Relaxed crystal structures

Ba2ZnTeO6 (R-3m), relaxed in HSE06:
{"group": "R-3m", "cell": {"a": 5.832, "c": 28.709}, "sites": [["Ba", "6c", 0, 0, 0.1277], ["Ba", "6c", 0, 0, 0.2807], ["Zn", "6c", 0, 0, 0.4031], ["Te", "3a", 0, 0, 0], ["Te", "3b", 0, 0, 0.5], ["O", "18h", 0.1524, 0.8476, 0.46], ["O", "18h", 0.1543, 0.8457, 0.0389]]}

CaZnGe2O6 (C2/c), relaxed in HSEsol:
{"group": "C2/c", "cell": {"a": 10.096, "b": 8.899, "c": 5.392, "beta": 105.2}, "sites": [["Ca", "4e", 0, 0.1971, 0.25], ["Zn", "4e", 0, 0.5914, 0.25], ["Ge", "8f", 0.2155, 0.0984, 0.7733], ["O", "8f", 0.1087, 0.4076, 0.1341], ["O", "8f", 0.1372, 0.263, 0.6561], ["O", "8f", 0.1415, 0.0295, 0.0161]]}

Sr2ZnWO6 (I4/m), relaxed in HSE06:
{"group": "I4/m", "cell": {"a": 5.578, "c": 8.028}, "sites": [["Sr", "4d", 0, 0.5, 0.25], ["Zn", "2a", 0, 0, 0], ["W", "2b", 0, 0, 0.5], ["O", "4e", 0, 0, 0.2619], ["O", "8h", 0.2193, 0.3045, 0]]}

La2ZnPtO6 (P21/c), relaxed in HSE06:
{"group": "P2_1/c", "cell": {"a": 5.566, "b": 5.719, "c": 9.67, "beta": 125.13}, "sites": [["La", "4e", 0.2624, 0.0534, 0.7497], ["Zn", "2a", 0, 0, 0], ["Pt", "2d", 0.5, 0, 0.5], ["O", "4e", 0.164, 0.0252, 0.2545], ["O", "4e", 0.2566, 0.7001, 0.0475], ["O", "4e", 0.3524, 0.2113, 0.0492]]}

La2ZnSnO6 (P21/c), relaxed in HSE06:
{"group": "P2_1/c", "cell": {"a": 5.629, "b": 5.792, "c": 9.837, "beta": 125.17}, "sites": [["La", "4e", 0.2629, 0.0505, 0.7494], ["Zn", "2a", 0, 0, 0], ["Sn", "2d", 0.5, 0, 0.5], ["O", "4e", 0.1559, 0.0331, 0.2541], ["O", "4e", 0.2578, 0.6989, 0.0509], ["O", "4e", 0.356, 0.2081, 0.0536]]}
